Relaxed surfaces of Cs6Sb2Se7 (P21)

Miller indices refer to the conventional cell with roughly a = 11.7 Å, b = 10.1 Å, c = 10.0 Å, beta = 89.0°. A slab's termination, or an adsorbate's site, needn't be the most stable one. Unless it was free, the lattice is the bulk crystal's, which may come from another functional.

A (100) slab (12 Cs, 4 Sb and 14 Se atoms), relaxed in r2SCAN+rVV10 with the first 10 atoms held:
30
Lattice="10.0744 0 0 0 10.1589 0 0 0 27.24" pbc="T T F"
Cs 4.117 9.097 11.108
Se 0.865 9.863 12.738
Se 5.692 5.657 12.752
Cs 7.266 1.974 12.99
Cs 1.741 3.13 13.113
Cs 8.08 8.209 14.127
Cs 2.555 7.053 14.25
Se 4.129 0.578 14.488
Se 8.956 4.784 14.502
Cs 5.704 4.018 16.132
Cs 2.154 3.581 8.088
Cs 6.852 1.941 8.347
Se 5.726 5.472 8.572
Se 9.668 2.594 10.215
Sb 10.034 0.042 10.381
Se 7.613 9.394 10.548
Se 2.304 5.992 10.649
Se 4.291 2.436 10.703
Sb 4.562 4.926 10.678
Cs 8.75 5.989 10.793
Cs 1.071 0.909 16.447
Se 5.53 7.515 16.537
Se 7.517 0.913 16.591
Sb 5.259 10.005 16.562
Se 2.208 4.315 16.692
Sb 9.862 5.122 16.859
Se 0.153 7.674 17.025
Se 4.095 0.393 18.668
Cs 2.969 7.021 18.893
Cs 7.667 8.661 19.152

A (001) slab (24 Cs, 8 Sb and 28 Se atoms), relaxed in r2SCAN+rVV10 with the first 36 atoms held:
60
Lattice="10.1589 0 0 0 11.6865 0 0 0 36.8725" pbc="T T F"
Cs 2.037 0.446 12.918
Cs 1.974 5.155 13.276
Se 0.851 8.755 13.441
Cs 8.199 11.224 13.624
Se 9.326 2.853 13.658
Cs 8.209 6.309 14.065
Cs 5.877 3.105 14.84
Se 4.784 6.703 14.932
Se 2.545 2.572 15.627
Sb 5.12 9.035 15.839
Sb 0.041 2.651 16.048
Se 7.625 9.114 16.259
Se 9.863 4.983 16.954
Cs 0.797 8.582 17.046
Cs 3.13 5.377 17.822
Se 4.247 8.833 18.228
Cs 3.12 0.462 18.262
Se 5.93 2.932 18.446
Cs 7.053 6.531 18.61
Cs 7.116 11.241 18.968
Se 0.35 10.932 20.047
Cs 9.097 3.424 20.24
Se 0.578 6.804 20.179
Se 2.414 3.149 20.479
Sb 4.867 3.051 20.691
Sb 9.947 8.854 21.267
Se 7.494 8.756 21.479
Cs 4.018 8.481 21.718
Se 5.657 5.101 21.779
Se 5.429 0.973 21.911
Cs 2.037 0.664 22.99
Cs 1.974 5.373 23.348
Se 0.851 8.973 23.513
Se 9.326 3.072 23.73
Cs 8.199 11.442 23.696
Cs 8.209 6.527 24.137
Cs 3.047 0.413 7.949
Se 5.912 2.661 8.282
Cs 7.411 11.151 9.022
Se 1.353 6.793 9.984
Se 0.542 10.846 10.023
Se 2.296 2.9 10.216
Cs 8.735 4.415 10.211
Sb 4.759 2.827 10.481
Se 7.807 8.18 10.993
Sb 0.102 8.614 11.042
Se 5.353 0.688 11.691
Cs 4.234 8.313 11.737
Se 5.462 4.807 11.784
Cs 5.82 3.181 24.889
Se 4.845 6.633 25.302
Se 2.464 2.588 25.928
Sb 10.127 2.997 26.193
Sb 4.913 9.061 26.179
Se 7.433 9.45 26.488
Se 9.97 5.46 26.947
Cs 0.812 9.214 27.032
Cs 3.037 5.304 28.101
Cs 7.001 6.765 28.527
Se 4.036 8.727 28.542

A (001) slab (24 Cs, 8 Sb and 28 Se atoms), relaxed in r2SCAN+rVV10 with the first 35 atoms held:
60
Lattice="10.1589 0 0 0 11.6865 0 0 0 36.3403" pbc="T T F"
Cs 3.12 0.462 12.828
Se 4.247 8.833 12.794
Se 5.93 2.932 13.011
Cs 7.053 6.531 13.176
Cs 7.116 11.241 13.534
Se 0.35 10.932 14.613
Se 0.578 6.804 14.745
Cs 9.097 3.424 14.806
Se 2.414 3.149 15.045
Sb 4.867 3.051 15.257
Sb 9.947 8.854 15.833
Se 7.494 8.756 16.045
Se 5.657 5.101 16.345
Cs 4.018 8.481 16.284
Se 5.429 0.973 16.477
Cs 2.037 0.664 17.556
Cs 1.974 5.373 17.913
Se 0.851 8.973 18.078
Se 9.326 3.072 18.296
Cs 8.199 11.442 18.262
Cs 8.209 6.527 18.702
Cs 5.877 3.323 19.478
Se 4.784 6.921 19.57
Se 2.545 2.79 20.265
Sb 5.12 9.253 20.476
Sb 0.041 2.87 20.685
Se 7.625 9.333 20.897
Se 9.863 5.202 21.592
Cs 0.797 8.8 21.684
Cs 3.13 5.596 22.459
Cs 3.12 0.68 22.9
Se 4.247 9.051 22.866
Se 5.93 3.15 23.083
Cs 7.053 6.75 23.248
Cs 7.116 11.459 23.606
Cs 8.352 11.125 8.039
Cs 7.896 5.516 9.027
Se 4.5 6.509 9.549
Se 7.244 2.146 9.732
Cs 3.575 3.069 9.68
Se 0.916 0.588 9.869
Sb 5.052 8.86 10.327
Se 7.617 8.828 10.571
Sb 9.354 1.964 11.205
Se 0.191 4.32 11.242
Cs 0.832 8.817 11.499
Cs 3.162 5.564 12.683
Se 0.446 11.083 24.793
Cs 9.048 3.707 24.861
Se 0.614 7.028 24.868
Se 2.37 3.346 25.197
Sb 4.871 3.231 25.378
Sb 9.97 9.037 26.103
Cs 4.105 9.133 26.206
Se 7.534 8.925 26.325
Se 5.725 5.299 26.424
Se 5.417 1.114 26.53
Cs 1.929 0.814 27.707
Cs 2.314 5.813 27.757
Se 1.038 9.122 28.274

A (001) slab (24 Cs, 8 Sb and 28 Se atoms), relaxed in r2SCAN+rVV10 with the first 40 atoms held:
60
Lattice="10.1589 0 0 0 11.6865 0 0 0 38.5458" pbc="T T F"
Se 0.35 10.932 13.305
Se 0.578 6.804 13.437
Cs 9.097 3.424 13.498
Se 2.414 3.149 13.737
Sb 4.867 3.051 13.949
Sb 9.947 8.854 14.525
Se 7.494 8.756 14.737
Se 5.657 5.101 15.037
Cs 4.018 8.481 14.976
Se 5.429 0.973 15.169
Cs 2.037 0.664 16.248
Cs 1.974 5.373 16.606
Se 0.851 8.973 16.77
Se 9.326 3.072 16.988
Cs 8.199 11.442 16.954
Cs 8.209 6.527 17.395
Cs 5.877 3.323 18.17
Se 4.784 6.921 18.262
Se 2.545 2.79 18.957
Sb 5.12 9.253 19.169
Sb 0.041 2.87 19.377
Se 7.625 9.333 19.589
Se 9.863 5.202 20.284
Cs 0.797 8.8 20.376
Cs 3.13 5.596 21.151
Cs 3.12 0.68 21.592
Se 4.247 9.051 21.558
Se 5.93 3.15 21.776
Cs 7.053 6.75 21.94
Cs 7.116 11.459 22.298
Se 0.35 11.15 23.377
Se 0.578 7.022 23.509
Cs 9.097 3.642 23.57
Se 2.414 3.367 23.809
Sb 4.867 3.269 24.021
Sb 9.947 9.072 24.597
Se 7.494 8.974 24.809
Cs 4.018 8.699 25.048
Se 5.657 5.319 25.109
Se 5.429 1.191 25.241
Se 5.015 6.602 8.541
Sb 5.319 9.01 9.078
Se 7.836 9.24 9.474
Cs 0.97 8.763 10.097
Cs 3.126 0.597 11.213
Cs 3.296 5.652 11.285
Se 4.336 9.052 11.571
Se 5.854 2.989 11.662
Cs 7.099 6.643 11.666
Cs 7.098 11.26 12.165
Cs 2.018 0.863 26.381
Cs 2.019 5.48 26.879
Se 0.775 9.134 26.884
Se 9.415 3.071 26.974
Cs 8.376 6.471 27.261
Cs 8.205 11.526 27.333
Cs 6.05 3.36 28.449
Se 2.757 2.883 29.071
Sb 0.24 3.113 29.468
Se 10.095 5.521 30.005

A (100) slab (24 Cs, 8 Sb and 28 Se atoms), relaxed in r2SCAN+rVV10 with the first 38 atoms held:
60
Lattice="10.0744 0 0 0 10.1589 0 0 0 38.9237" pbc="T T F"
Se 0.865 9.863 12.738
Se 5.692 5.657 12.752
Cs 7.266 1.974 12.99
Cs 1.741 3.13 13.113
Cs 8.08 8.209 14.127
Cs 2.555 7.053 14.25
Se 4.129 0.578 14.488
Se 8.956 4.784 14.502
Cs 5.704 4.018 16.132
Cs 1.036 0.797 16.334
Se 5.471 7.494 16.412
Sb 5.262 9.947 16.515
Se 7.509 0.851 16.585
Se 2.222 4.247 16.56
Sb 9.913 5.12 16.813
Se 0.26 7.625 16.884
Se 4.087 0.35 18.618
Cs 3.015 7.116 18.951
Cs 7.746 8.199 19.05
Cs 2.328 3.12 19.874
Cs 7.059 2.037 19.973
Se 5.987 5.429 20.305
Se 9.815 2.545 22.04
Sb 0.162 0.041 22.11
Se 2.566 5.93 22.339
Sb 4.813 4.867 22.409
Se 7.852 9.326 22.364
Se 4.603 2.414 22.511
Cs 9.039 5.877 22.59
Cs 4.371 9.097 22.792
Se 5.945 5.657 24.435
Se 1.119 9.863 24.422
Cs 7.519 1.974 24.674
Cs 1.994 3.13 24.797
Cs 8.333 8.209 25.81
Cs 2.808 7.053 25.934
Se 4.382 0.578 26.172
Se 9.209 4.784 26.185
Cs 2.163 3.526 8.093
Cs 6.854 1.917 8.337
Se 5.742 5.435 8.576
Se 9.66 2.592 10.211
Sb 10.046 0.044 10.377
Se 7.63 9.385 10.543
Se 2.316 5.95 10.636
Se 4.303 2.398 10.714
Sb 4.576 4.888 10.681
Cs 8.761 5.983 10.797
Cs 4.168 9.015 11.14
Cs 5.907 3.936 27.784
Cs 1.313 0.904 28.127
Se 5.771 7.478 28.21
Sb 5.499 9.967 28.242
Se 7.758 0.871 28.288
Se 2.444 4.305 28.38
Sb 0.029 5.124 28.546
Se 0.414 7.671 28.712
Se 4.332 0.355 30.348
Cs 3.221 6.996 30.587
Cs 7.911 8.606 30.831
